Relaxed structures from a DFT study of an adatom of P on free-standing monolayer 2H-MoTe2

They can include metastable forms and reference structures, such as a clean host or a free molecule. Learned potentials proposed many of the starting structures, and made any amorphous part.

A slab (Mo36PTe72, charge +2, net moment 1 μB), relaxed in r2SCAN+rVV10:
109
Lattice="21.2375 0 0 -10.6187 18.3922 0 0 0 20" pbc="T T F"
Te 3.533 2.04 7.648
Te 7.074 2.046 7.601
Te 10.621 2.048 7.581
Te 14.17 2.054 7.621
Te 1.77 5.086 7.639
Te 5.309 5.104 7.601
Te 8.852 5.111 7.578
Te 12.389 5.112 7.582
Te 15.928 5.1 7.622
Te -0.005 8.146 7.624
Te -3.543 8.165 7.605
Te 3.539 8.17 7.593
Te 7.084 8.175 7.581
Te 10.622 8.174 7.582
Te 14.156 8.174 7.598
Te -5.32 11.242 7.605
Te -1.777 11.236 7.604
Te 1.772 11.238 7.595
Te 5.315 11.239 7.589
Te 8.864 11.245 7.622
Te 12.38 11.245 7.622
Te -3.567 14.316 7.624
Te -0.001 14.308 7.595
Te 3.568 14.322 7.626
Te 7.111 14.31 7.649
Te -5.329 17.383 7.639
Te -1.774 17.373 7.593
Te 1.772 17.376 7.589
Te 5.329 17.395 7.649
Te 17.703 2.046 7.655
Te -1.777 5.068 7.673
Te -7.119 14.32 7.674
Te 10.623 14.308 7.655
Te -0.004 1.98 7.826
Te -8.906 17.399 7.826
Te 8.89 17.394 7.846
Mo 7.092 0.007 9.406
Mo 10.619 0.007 9.384
Mo 14.134 0.004 9.412
Mo 5.32 3.072 9.419
Mo 8.855 3.071 9.381
Mo 12.378 3.078 9.389
Mo 15.932 3.071 9.446
Mo 0.005 6.111 9.443
Mo 3.551 6.139 9.406
Mo 7.087 6.134 9.381
Mo 10.62 6.132 9.379
Mo 14.146 6.129 9.396
Mo 17.677 6.141 9.426
Mo -1.778 9.19 9.403
Mo 1.774 9.194 9.396
Mo 5.316 9.194 9.384
Mo 8.854 9.181 9.389
Mo 12.381 9.187 9.396
Mo 15.925 9.195 9.399
Mo 7.071 12.239 9.412
Mo 14.156 12.239 9.426
Mo -3.549 12.258 9.403
Mo 0.002 12.263 9.391
Mo 3.548 12.253 9.394
Mo 10.625 12.263 9.447
Mo -5.324 15.342 9.444
Mo -1.77 15.332 9.396
Mo 1.766 15.339 9.394
Mo 5.339 15.344 9.442
Mo 3.592 0.033 9.493
Mo 17.632 0.082 9.508
Mo 19.406 3.046 9.522
Mo 1.824 3.095 9.492
Mo 8.887 15.229 9.509
Mo 12.34 15.284 9.522
Mo 0.004 0.003 9.728
Te 10.614 2.05 11.183
Te 7.114 2.057 11.197
Te 14.116 2.057 11.205
Te 5.338 5.132 11.196
Te 8.856 5.113 11.178
Te 12.373 5.115 11.189
Te 15.895 5.136 11.219
Te -3.55 8.194 11.21
Te 0.002 8.191 11.204
Te 3.552 8.19 11.192
Te 7.082 8.167 11.183
Te 10.615 8.158 11.19
Te 14.151 8.171 11.192
Te -5.298 11.221 11.21
Te -1.765 11.242 11.192
Te 1.769 11.241 11.19
Te 5.295 11.213 11.199
Te 8.839 11.197 11.205
Te 12.395 11.198 11.219
Te -3.524 14.299 11.205
Te 0 14.304 11.19
Te 3.526 14.298 11.193
Te -1.75 17.374 11.192
Te 1.74 17.372 11.199
Te 3.615 2.088 11.282
Te 17.625 2.09 11.334
Te -1.808 5.169 11.252
Te 1.814 5.182 11.253
Te -7.046 14.242 11.252
Te 7.035 14.218 11.253
Te 10.622 14.219 11.335
Te 8.582 17.217 11.306
Te -5.224 17.373 11.253
Te 5.211 17.376 11.253
Te 0.026 2.304 11.357
Te -8.611 17.263 11.358
P 10.485 18.314 12.422

A slab (Mo36PTe72, charge +2, net moment 1 μB), relaxed in r2SCAN+rVV10:
109
Lattice="21.2375 0 0 -10.6187 18.3922 0 0 0 20" pbc="T T F"
Te 10.617 2.048 7.583
Te 14.164 2.047 7.604
Te 17.701 2.041 7.641
Te 7.069 2.055 7.619
Te -1.775 5.084 7.637
Te 5.312 5.097 7.619
Te 8.85 5.111 7.578
Te 12.385 5.11 7.572
Te 15.926 5.101 7.601
Te 0.004 8.144 7.619
Te -3.54 8.172 7.581
Te 3.544 8.169 7.593
Te 7.081 8.173 7.584
Te 10.616 8.174 7.572
Te 14.154 8.173 7.572
Te -5.313 11.242 7.581
Te -1.772 11.24 7.588
Te 1.775 11.238 7.593
Te 5.317 11.245 7.594
Te 8.854 11.245 7.605
Te 12.378 11.244 7.602
Te -7.105 14.315 7.637
Te -3.566 14.326 7.619
Te 0 14.312 7.593
Te 3.564 14.321 7.617
Te 7.109 14.321 7.647
Te 10.616 14.311 7.641
Te -1.773 17.38 7.592
Te 1.777 17.377 7.593
Te 5.336 17.39 7.645
Te 3.538 2.044 7.655
Te 1.781 5.074 7.66
Te -5.335 17.4 7.659
Te 0.005 1.992 7.83
Te -8.892 17.402 7.831
Te 8.911 17.408 7.818
Mo 7.103 0.012 9.415
Mo 10.62 0.007 9.386
Mo 14.147 0.009 9.409
Mo 5.308 3.066 9.446
Mo 8.857 3.079 9.388
Mo 12.383 3.075 9.381
Mo 15.922 3.067 9.422
Mo -0.001 6.105 9.437
Mo 3.561 6.147 9.416
Mo 7.094 6.133 9.389
Mo 10.619 6.133 9.372
Mo 14.147 6.135 9.376
Mo 17.682 6.147 9.399
Mo -1.778 9.194 9.387
Mo 1.779 9.193 9.393
Mo 5.315 9.197 9.386
Mo 8.854 9.189 9.382
Mo 12.385 9.186 9.376
Mo 15.923 9.195 9.374
Mo 7.08 12.249 9.409
Mo 14.164 12.242 9.399
Mo -3.547 12.257 9.387
Mo -0.001 12.263 9.384
Mo 3.547 12.26 9.393
Mo 10.615 12.258 9.423
Mo -5.335 15.341 9.437
Mo -1.769 15.339 9.393
Mo 1.77 15.336 9.393
Mo 5.328 15.34 9.434
Mo 17.665 0.042 9.495
Mo 3.578 0.078 9.514
Mo 1.853 3.061 9.515
Mo 19.384 3.089 9.492
Mo 12.365 15.243 9.493
Mo 8.87 15.281 9.496
Mo 0.011 0.009 9.724
Te 7.123 2.06 11.21
Te 10.623 2.052 11.182
Te 14.123 2.059 11.198
Te 5.345 5.141 11.21
Te 8.866 5.12 11.184
Te 12.38 5.118 11.176
Te 15.897 5.137 11.192
Te -1.823 5.19 11.243
Te 1.818 5.184 11.248
Te -3.555 8.197 11.186
Te -0.002 8.192 11.193
Te 3.554 8.201 11.199
Te 7.088 8.176 11.182
Te 10.621 8.165 11.176
Te 14.154 8.173 11.173
Te -5.299 11.217 11.187
Te -1.769 11.242 11.181
Te 1.767 11.243 11.185
Te 5.301 11.226 11.195
Te 8.843 11.203 11.2
Te 12.396 11.201 11.192
Te -7.036 14.22 11.244
Te 7.045 14.245 11.246
Te -3.527 14.297 11.192
Te 0 14.303 11.185
Te 3.527 14.299 11.196
Te -5.221 17.377 11.248
Te -1.741 17.372 11.199
Te 1.753 17.373 11.194
Te 5.239 17.373 11.246
Te 3.613 2.088 11.337
Te 17.618 2.082 11.297
Te -0.019 2.34 11.331
Te 10.61 14.219 11.299
Te -8.602 17.208 11.328
Te 8.647 17.256 11.339
P 0.172 0.096 12.428

A slab (Mo36PTe72, charge +2, net moment 3 μB), relaxed in r2SCAN+rVV10:
109
Lattice="21.2375 0 0 -10.6187 18.3922 0 0 0 20" pbc="T T F"
Te 3.536 2.042 7.638
Te 7.071 2.045 7.587
Te 10.62 2.048 7.561
Te 14.173 2.047 7.587
Te 17.709 2.038 7.629
Te -1.767 5.089 7.612
Te 1.776 5.085 7.617
Te 5.307 5.102 7.587
Te 8.852 5.11 7.559
Te 12.392 5.108 7.556
Te 15.935 5.102 7.59
Te -3.537 8.171 7.565
Te 0.003 8.152 7.596
Te 3.545 8.172 7.568
Te 7.083 8.173 7.559
Te 10.62 8.177 7.555
Te 14.162 8.176 7.556
Te -5.31 11.244 7.565
Te -1.766 11.242 7.564
Te 1.775 11.24 7.566
Te 5.315 11.245 7.567
Te 8.858 11.25 7.586
Te 12.385 11.248 7.589
Te -7.095 14.317 7.611
Te -3.558 14.319 7.595
Te 0.003 14.311 7.566
Te 3.565 14.32 7.595
Te 7.102 14.314 7.618
Te 10.619 14.317 7.626
Te -5.326 17.389 7.617
Te -1.768 17.377 7.569
Te 1.776 17.373 7.567
Te 5.328 17.388 7.619
Te 0.001 1.989 7.814
Te -8.895 17.398 7.813
Te 8.901 17.4 7.813
Mo 7.1 0 9.387
Mo 10.626 0.007 9.362
Mo 14.139 0.004 9.387
Mo 5.323 3.074 9.409
Mo 8.855 3.072 9.364
Mo 12.386 3.07 9.363
Mo 15.93 3.067 9.406
Mo -3.539 6.147 9.384
Mo 0.005 6.114 9.413
Mo 3.548 6.148 9.387
Mo 7.089 6.134 9.363
Mo 10.626 6.135 9.353
Mo 14.148 6.14 9.361
Mo -5.308 9.198 9.36
Mo -1.779 9.202 9.367
Mo 1.782 9.199 9.368
Mo 5.319 9.199 9.361
Mo 8.851 9.19 9.362
Mo 12.392 9.183 9.361
Mo 7.073 12.244 9.386
Mo -7.065 12.253 9.383
Mo -3.538 12.251 9.367
Mo 0.005 12.265 9.361
Mo 3.543 12.257 9.369
Mo 10.621 12.263 9.405
Mo -5.321 15.339 9.412
Mo -1.762 15.335 9.369
Mo 1.768 15.332 9.369
Mo 5.327 15.338 9.414
Mo 3.604 0.035 9.48
Mo 17.638 0.037 9.478
Mo 1.833 3.104 9.48
Mo 19.402 3.109 9.474
Mo 12.393 15.247 9.472
Mo 8.851 15.255 9.476
Mo 0.006 0.001 9.71
Te 10.621 2.05 11.161
Te 7.116 2.052 11.182
Te 14.13 2.055 11.18
Te 5.335 5.137 11.181
Te 8.862 5.117 11.157
Te 12.383 5.115 11.159
Te 15.907 5.137 11.174
Te -1.803 5.191 11.233
Te 1.811 5.191 11.234
Te -3.547 8.197 11.172
Te 0.002 8.198 11.169
Te 3.555 8.199 11.172
Te 7.085 8.173 11.161
Te 10.621 8.167 11.158
Te 14.16 8.176 11.161
Te -5.294 11.223 11.171
Te -1.761 11.245 11.164
Te 1.769 11.243 11.165
Te 5.298 11.223 11.173
Te 8.844 11.209 11.178
Te 12.401 11.208 11.173
Te -7.025 14.235 11.231
Te 7.033 14.232 11.231
Te -3.519 14.295 11.169
Te 0.002 14.303 11.165
Te 3.525 14.297 11.173
Te -5.218 17.366 11.233
Te -1.741 17.371 11.172
Te 1.749 17.369 11.174
Te 5.223 17.367 11.232
Te 3.609 2.083 11.273
Te 17.637 2.082 11.274
Te -0.002 2.327 11.328
Te 10.622 14.233 11.273
Te -8.607 17.227 11.326
Te 8.616 17.235 11.323
P 0.018 0.01 12.445

A slab (Mo36PTe72, net moment 1 μB), relaxed in r2SCAN+rVV10:
109
Lattice="21.2375 0 0 -10.6187 18.3922 0 0 0 20" pbc="T T F"
Te 7.079 2.043 7.115
Te 10.621 2.042 7.106
Te 14.159 2.042 7.106
Te 17.701 2.042 7.121
Te -0.006 2.056 7.091
Te 3.545 2.064 7.076
Te -1.771 5.115 7.105
Te 1.769 5.105 7.123
Te 5.312 5.116 7.104
Te 8.85 5.11 7.104
Te 12.39 5.109 7.111
Te 15.93 5.11 7.106
Te -3.536 8.175 7.116
Te 0.003 8.175 7.112
Te 3.539 8.175 7.11
Te 7.078 8.176 7.114
Te 10.619 8.174 7.104
Te 14.16 8.174 7.105
Te -5.304 11.235 7.105
Te -1.766 11.239 7.112
Te 1.771 11.239 7.121
Te 5.309 11.241 7.111
Te 8.845 11.236 7.105
Te 12.389 11.241 7.116
Te -7.064 14.291 7.083
Te -3.54 14.305 7.121
Te 0.002 14.303 7.113
Te 3.541 14.303 7.113
Te 7.083 14.308 7.126
Te 10.604 14.292 7.078
Te -5.288 17.366 7.082
Te -1.762 17.368 7.105
Te 1.772 17.368 7.117
Te 5.304 17.368 7.107
Te 8.835 17.369 7.092
Te -8.852 17.373 7.151
Mo 3.606 0.049 8.877
Mo 10.617 0.003 8.905
Mo 14.163 0.003 8.906
Mo 21.172 0.037 8.899
Mo 1.773 3.037 8.902
Mo -1.754 3.079 8.902
Mo 5.294 3.073 8.897
Mo 8.856 3.069 8.9
Mo 12.389 3.061 8.902
Mo 15.921 3.07 8.903
Mo -3.539 6.126 8.905
Mo -0.009 6.133 8.907
Mo 3.55 6.134 8.906
Mo 7.082 6.127 8.902
Mo 10.616 6.133 8.901
Mo 14.163 6.134 8.902
Mo -1.763 9.198 8.909
Mo 1.772 9.19 8.91
Mo 5.305 9.199 8.907
Mo 8.854 9.197 8.903
Mo 12.389 9.189 8.9
Mo 15.925 9.197 8.904
Mo -7.064 12.268 8.899
Mo -3.54 12.251 8.906
Mo -0.003 12.263 8.911
Mo 3.546 12.263 8.911
Mo 7.082 12.251 8.907
Mo 10.605 12.273 8.899
Mo 12.381 15.246 8.877
Mo -5.327 15.337 8.899
Mo -1.762 15.332 8.907
Mo 1.771 15.321 8.91
Mo 5.303 15.334 8.909
Mo 8.876 15.339 8.904
Mo -3.537 18.377 8.899
Mo 7.077 18.373 8.903
Te -8.841 17.368 10.561
Te 3.547 2.043 10.71
Te 7.077 2.043 10.683
Te 10.619 2.046 10.699
Te 14.158 2.045 10.701
Te 17.7 2.044 10.686
Te -0.007 2.055 10.715
Te -1.772 5.112 10.706
Te 1.772 5.099 10.688
Te 5.313 5.108 10.7
Te 8.851 5.108 10.698
Te 12.389 5.109 10.692
Te 15.927 5.109 10.7
Te -3.54 8.174 10.697
Te 0.002 8.172 10.706
Te 3.542 8.172 10.705
Te 7.082 8.173 10.695
Te 10.62 8.173 10.698
Te 14.157 8.174 10.699
Te -5.31 11.237 10.702
Te -1.77 11.24 10.706
Te 1.771 11.239 10.701
Te 5.312 11.239 10.706
Te 8.853 11.238 10.701
Te 12.389 11.242 10.684
Te -7.081 14.298 10.705
Te -3.547 14.309 10.688
Te -0.001 14.305 10.706
Te 3.541 14.305 10.707
Te 7.089 14.308 10.69
Te 10.624 14.3 10.713
Te -5.304 17.377 10.704
Te -1.767 17.373 10.702
Te 1.77 17.372 10.697
Te 5.306 17.371 10.707
Te 8.837 17.371 10.716
P -8.922 17.408 12.924

A slab (Mo36PTe72, net moment 1 μB), relaxed in r2SCAN+rVV10:
109
Lattice="21.2375 0 0 -10.6187 18.3922 0 0 0 20" pbc="T T F"
Te 3.548 2.027 7.08
Te 7.075 2.031 7.106
Te 10.608 2.03 7.114
Te 14.142 2.03 7.104
Te 17.669 2.027 7.077
Te -1.785 5.118 7.082
Te 1.766 5.116 7.085
Te 5.298 5.096 7.117
Te 8.84 5.097 7.106
Te 12.378 5.097 7.105
Te 15.919 5.097 7.115
Te -3.551 8.17 7.105
Te -0.01 8.161 7.122
Te 3.532 8.169 7.106
Te 7.069 8.163 7.107
Te 10.609 8.163 7.112
Te 14.148 8.164 7.106
Te -5.318 11.23 7.116
Te -1.779 11.23 7.11
Te 1.759 11.23 7.111
Te 5.298 11.229 7.116
Te 8.839 11.228 7.107
Te 12.379 11.227 7.107
Te -7.085 14.289 7.106
Te -3.549 14.294 7.111
Te -0.01 14.294 7.119
Te 3.529 14.294 7.112
Te 7.065 14.289 7.106
Te 10.609 14.296 7.122
Te -8.851 17.347 7.09
Te 8.832 17.347 7.091
Te -5.325 17.361 7.125
Te -1.78 17.358 7.11
Te 1.759 17.357 7.109
Te 5.304 17.36 7.124
Te -0.009 2.029 7.153
Mo 3.505 0.005 8.904
Mo 17.712 0.005 8.902
Mo 5.297 3.035 8.9
Mo 15.92 3.036 8.897
Mo 1.834 3.087 8.881
Mo 8.836 3.057 8.904
Mo 12.382 3.057 8.903
Mo 19.383 3.09 8.876
Mo -3.537 6.129 8.899
Mo -0.01 6.097 8.9
Mo 3.517 6.129 8.901
Mo 7.076 6.122 8.902
Mo 10.609 6.114 8.902
Mo 14.142 6.122 8.901
Mo -1.788 9.189 8.906
Mo 1.769 9.188 8.906
Mo 5.301 9.181 8.905
Mo 8.835 9.187 8.903
Mo 12.383 9.186 8.903
Mo 15.917 9.181 8.904
Mo -0.01 12.245 8.909
Mo 10.609 12.241 8.903
Mo -3.545 12.253 8.908
Mo 3.525 12.253 8.908
Mo 7.074 12.252 8.905
Mo 14.144 12.252 8.905
Mo -8.84 15.323 8.903
Mo -5.323 15.305 8.907
Mo -1.784 15.319 8.908
Mo 1.764 15.319 8.908
Mo 5.303 15.305 8.907
Mo 8.821 15.322 8.903
Mo 10.611 18.306 8.9
Mo -3.542 18.387 8.906
Mo -0.01 18.375 8.906
Mo 3.522 18.386 8.905
Te -0.012 2.039 10.561
Te 3.533 2.037 10.714
Te 7.07 2.034 10.702
Te 10.609 2.033 10.695
Te 14.148 2.034 10.7
Te 17.686 2.039 10.709
Te -1.788 5.099 10.704
Te 1.767 5.101 10.707
Te 5.298 5.095 10.686
Te 8.84 5.098 10.7
Te 12.379 5.098 10.7
Te 15.92 5.095 10.684
Te -3.552 8.163 10.702
Te -0.01 8.154 10.688
Te 3.533 8.164 10.703
Te 7.07 8.161 10.7
Te 10.609 8.162 10.694
Te 14.148 8.161 10.7
Te -5.32 11.227 10.696
Te -1.78 11.227 10.705
Te 1.76 11.227 10.705
Te 5.3 11.228 10.697
Te 8.84 11.227 10.701
Te 12.378 11.226 10.701
Te -7.088 14.289 10.706
Te -3.55 14.295 10.705
Te -0.01 14.294 10.699
Te 3.53 14.295 10.705
Te 7.068 14.289 10.706
Te 10.609 14.295 10.686
Te -8.853 17.348 10.716
Te 8.833 17.348 10.715
Te -5.328 17.365 10.688
Te -1.781 17.36 10.704
Te 1.761 17.36 10.704
Te 5.308 17.366 10.687
P -0.021 1.942 12.923

A slab (Mo36PTe72, net moment 3 μB), relaxed in r2SCAN+rVV10:
109
Lattice="21.2375 0 0 -10.6187 18.3922 0 0 0 20" pbc="T T F"
Te -0.002 2.043 7.136
Te 3.544 2.042 7.116
Te 7.082 2.042 7.117
Te 10.618 2.042 7.117
Te 14.156 2.042 7.116
Te 17.702 2.043 7.136
Te -1.769 5.103 7.13
Te 1.77 5.114 7.115
Te 5.309 5.109 7.117
Te 8.85 5.109 7.115
Te 12.391 5.109 7.117
Te 15.93 5.114 7.116
Te -3.537 8.172 7.126
Te 0 8.172 7.126
Te 3.539 8.177 7.117
Te 7.079 8.175 7.114
Te 10.621 8.175 7.114
Te 14.161 8.177 7.117
Te -5.307 11.241 7.122
Te -1.769 11.239 7.124
Te 1.77 11.241 7.122
Te 5.307 11.24 7.116
Te 8.85 11.241 7.117
Te 12.392 11.24 7.117
Te -7.08 14.309 7.126
Te -3.539 14.306 7.124
Te 0.002 14.306 7.124
Te 3.543 14.309 7.126
Te 7.076 14.304 7.115
Te 10.624 14.304 7.115
Te -8.853 17.374 7.129
Te -5.312 17.372 7.126
Te -1.769 17.37 7.123
Te 1.774 17.372 7.125
Te 5.316 17.374 7.129
Te 8.85 17.374 7.137
Mo 0.001 0.001 8.934
Mo 3.536 0.002 8.921
Mo 7.08 0.002 8.916
Mo 10.62 0.002 8.916
Mo 14.164 0.002 8.921
Mo 17.698 0.001 8.934
Mo -1.769 3.065 8.934
Mo 1.784 3.074 8.904
Mo 5.314 3.064 8.911
Mo 8.85 3.066 8.911
Mo 12.386 3.064 8.911
Mo 15.916 3.074 8.904
Mo -3.538 6.126 8.921
Mo 0.001 6.126 8.921
Mo 3.54 6.135 8.911
Mo 7.081 6.132 8.909
Mo 10.619 6.132 8.909
Mo 14.159 6.135 8.911
Mo -5.309 9.196 8.916
Mo -1.769 9.196 8.919
Mo 1.772 9.196 8.916
Mo 5.311 9.197 8.911
Mo 8.85 9.196 8.909
Mo 12.389 9.197 8.911
Mo -7.079 12.261 8.916
Mo -3.539 12.262 8.918
Mo 0.001 12.262 8.918
Mo 3.542 12.261 8.916
Mo 7.077 12.26 8.911
Mo 10.623 12.261 8.911
Mo -8.853 15.331 8.921
Mo -5.309 15.328 8.919
Mo -1.769 15.327 8.918
Mo 1.771 15.328 8.919
Mo 5.315 15.331 8.921
Mo 8.85 15.311 8.904
Te -0.007 2.04 10.733
Te 3.545 2.049 10.71
Te 7.082 2.047 10.708
Te 10.618 2.047 10.708
Te 14.155 2.049 10.71
Te 17.707 2.039 10.734
Te -1.769 5.112 10.723
Te 1.778 5.111 10.71
Te 5.312 5.111 10.703
Te 8.85 5.111 10.704
Te 12.388 5.111 10.703
Te 15.923 5.111 10.71
Te -3.541 8.174 10.712
Te 0.003 8.174 10.712
Te 3.544 8.175 10.708
Te 7.081 8.174 10.704
Te 10.619 8.174 10.704
Te 14.156 8.175 10.708
Te -5.31 11.24 10.711
Te -1.769 11.24 10.713
Te 1.772 11.24 10.711
Te 5.312 11.238 10.708
Te 8.85 11.238 10.703
Te 12.388 11.238 10.708
Te -7.08 14.304 10.712
Te -3.539 14.306 10.713
Te 0.001 14.306 10.713
Te 3.542 14.304 10.712
Te 7.083 14.299 10.71
Te 10.617 14.299 10.71
Te -8.845 17.369 10.723
Te -5.308 17.373 10.712
Te -1.769 17.372 10.711
Te 1.771 17.373 10.712
Te 5.308 17.369 10.723
Te 8.85 17.38 10.732
P 19.471 1.021 12.886

A slab (Mo36PTe72, charge +1, net moment 2 μB), relaxed in r2SCAN+rVV10:
109
Lattice="21.2375 0 0 -10.6187 18.3922 0 0 0 20" pbc="T T F"
Te 3.558 2.047 7.083
Te 7.085 2.046 7.094
Te 10.618 2.043 7.1
Te 14.151 2.045 7.092
Te 17.679 2.045 7.08
Te -1.78 5.124 7.077
Te 1.782 5.122 7.082
Te 5.312 5.11 7.11
Te 8.851 5.11 7.088
Te 12.386 5.11 7.087
Te 15.925 5.111 7.106
Te -3.545 8.179 7.09
Te 0.001 8.165 7.116
Te 3.545 8.179 7.091
Te 7.082 8.175 7.088
Te 10.618 8.174 7.093
Te 14.155 8.175 7.086
Te -5.31 11.24 7.097
Te -1.769 11.239 7.094
Te 1.77 11.239 7.094
Te 5.31 11.24 7.099
Te 8.849 11.237 7.088
Te 12.387 11.237 7.088
Te -7.079 14.298 7.093
Te -3.541 14.307 7.095
Te 0 14.306 7.103
Te 3.541 14.306 7.096
Te 7.079 14.298 7.094
Te 10.618 14.302 7.109
Te -8.843 17.353 7.081
Te -5.318 17.376 7.12
Te -1.772 17.371 7.096
Te 1.77 17.371 7.096
Te 5.316 17.374 7.118
Te 8.841 17.354 7.083
Te 0.001 2.044 7.177
Mo 3.503 0.021 8.902
Mo 7.087 0.012 8.896
Mo 14.151 0.011 8.896
Mo 17.731 0.02 8.9
Mo 1.859 3.117 8.898
Mo 5.314 3.051 8.898
Mo 8.846 3.072 8.892
Mo 12.391 3.073 8.89
Mo 15.923 3.052 8.895
Mo 19.377 3.118 8.894
Mo -3.529 6.142 8.892
Mo 0 6.09 8.898
Mo 3.529 6.143 8.897
Mo 7.092 6.138 8.89
Mo 10.619 6.127 8.886
Mo 14.146 6.137 8.887
Mo -1.783 9.197 8.892
Mo 1.784 9.197 8.894
Mo 5.314 9.19 8.89
Mo 8.846 9.198 8.886
Mo 12.391 9.198 8.885
Mo 15.923 9.191 8.888
Mo 10.618 12.248 8.89
Mo -3.536 12.263 8.891
Mo 0 12.254 8.892
Mo 3.536 12.263 8.893
Mo 7.087 12.26 8.891
Mo 14.151 12.26 8.89
Mo -8.835 15.33 8.897
Mo -5.317 15.315 8.895
Mo -1.777 15.331 8.894
Mo 1.776 15.33 8.894
Mo 5.316 15.314 8.896
Mo 8.834 15.33 8.898
Mo 10.618 18.289 8.897
Mo -0.001 18.388 8.894
Te -0.004 2.043 10.505
Te 3.57 2.046 10.717
Te 7.092 2.047 10.697
Te 10.619 2.046 10.683
Te 14.147 2.048 10.695
Te 17.668 2.048 10.713
Te -1.788 5.134 10.712
Te 1.786 5.135 10.715
Te 5.319 5.116 10.68
Te 8.854 5.113 10.689
Te 12.384 5.113 10.688
Te 15.919 5.116 10.676
Te -3.549 8.183 10.692
Te 0 8.169 10.674
Te 3.549 8.185 10.695
Te 7.085 8.176 10.689
Te 10.619 8.174 10.678
Te 14.153 8.176 10.687
Te -5.311 11.238 10.682
Te -1.77 11.239 10.69
Te 1.77 11.24 10.691
Te 5.311 11.238 10.682
Te 8.85 11.233 10.689
Te 12.387 11.233 10.688
Te -7.077 14.292 10.695
Te -3.54 14.304 10.692
Te -0.001 14.305 10.683
Te 3.539 14.304 10.693
Te 7.077 14.292 10.696
Te 10.619 14.292 10.68
Te -8.837 17.343 10.716
Te 8.836 17.345 10.716
Te -5.315 17.373 10.677
Te -1.77 17.37 10.693
Te 1.769 17.37 10.693
Te 5.314 17.373 10.678
P -0.026 2.026 12.923

A slab (Mo36PTe72, charge +1), relaxed in r2SCAN+rVV10:
109
Lattice="21.2375 0 0 -10.6187 18.3922 0 0 0 20" pbc="T T F"
Te 10.607 2.045 7.289
Te 14.139 2.043 7.288
Te 3.539 2.061 7.308
Te 7.074 2.053 7.297
Te 17.672 2.059 7.278
Te -1.771 5.11 7.316
Te 1.781 5.084 7.346
Te 5.305 5.113 7.322
Te 8.84 5.117 7.299
Te 12.376 5.117 7.284
Te 15.92 5.127 7.287
Te -3.536 8.179 7.298
Te 0.01 8.154 7.33
Te 3.543 8.169 7.326
Te 7.076 8.177 7.316
Te 10.608 8.18 7.299
Te 14.152 8.185 7.289
Te -5.308 11.24 7.291
Te -1.759 11.233 7.305
Te 1.783 11.233 7.322
Te 5.316 11.241 7.326
Te 8.844 11.243 7.322
Te 12.378 11.241 7.297
Te -7.084 14.3 7.29
Te -3.534 14.303 7.287
Te 0.012 14.301 7.305
Te 3.563 14.308 7.33
Te 7.107 14.309 7.345
Te 10.604 14.299 7.308
Te -8.842 17.367 7.262
Te -5.306 17.379 7.289
Te -1.769 17.37 7.291
Te 1.768 17.367 7.297
Te 5.308 17.372 7.314
Te -0.003 2.054 7.354
Te 8.839 17.369 7.355
Mo 3.526 0.006 9.082
Mo 7.081 0.007 9.086
Mo 10.617 0.003 9.088
Mo 14.148 0.003 9.097
Mo 17.663 0.068 9.109
Mo 1.807 3.039 9.148
Mo 5.313 3.061 9.113
Mo 8.844 3.07 9.091
Mo 12.374 3.074 9.08
Mo 15.904 3.081 9.078
Mo 19.393 3.061 9.11
Mo 0.001 6.1 9.129
Mo 3.545 6.13 9.13
Mo 7.08 6.132 9.11
Mo 10.614 6.135 9.09
Mo 14.145 6.14 9.08
Mo 17.69 6.14 9.097
Mo -5.312 9.198 9.088
Mo -1.773 9.19 9.105
Mo 1.776 9.19 9.121
Mo 5.313 9.195 9.121
Mo 8.849 9.196 9.11
Mo 12.383 9.199 9.091
Mo -3.539 12.263 9.088
Mo 0.005 12.259 9.104
Mo 3.549 12.26 9.121
Mo 7.082 12.259 9.13
Mo 10.625 12.262 9.113
Mo 14.154 12.257 9.086
Mo -5.309 15.328 9.078
Mo -1.77 15.327 9.088
Mo 1.774 15.334 9.104
Mo 5.337 15.343 9.128
Mo 8.89 15.309 9.148
Mo 12.377 15.338 9.082
Mo -10.558 18.36 9.086
Te -0.085 2.007 10.903
Te 3.577 2.019 10.922
Te 7.095 2.038 10.895
Te 10.615 2.047 10.883
Te 14.134 2.059 10.879
Te 17.623 2.087 10.913
Te -1.8 5.113 10.907
Te 1.784 5.106 10.926
Te 5.324 5.105 10.914
Te 8.856 5.108 10.894
Te 12.383 5.113 10.881
Te 15.904 5.124 10.88
Te -3.551 8.181 10.895
Te -0.005 8.167 10.908
Te 3.545 8.179 10.922
Te 7.086 8.171 10.91
Te 10.624 8.17 10.894
Te 14.154 8.177 10.882
Te -5.309 11.242 10.883
Te -1.774 11.242 10.893
Te 1.768 11.242 10.91
Te 5.309 11.234 10.922
Te 8.86 11.231 10.914
Te 12.402 11.231 10.895
Te -7.077 14.307 10.872
Te -3.542 14.307 10.88
Te -0.003 14.309 10.893
Te 3.544 14.315 10.907
Te 7.089 14.296 10.926
Te 10.66 14.287 10.923
Te -8.822 17.357 10.892
Te -5.308 17.369 10.872
Te -1.771 17.37 10.882
Te 1.759 17.379 10.895
Te 5.291 17.395 10.908
Te 8.84 17.465 10.899
P 20.292 0.544 12.738
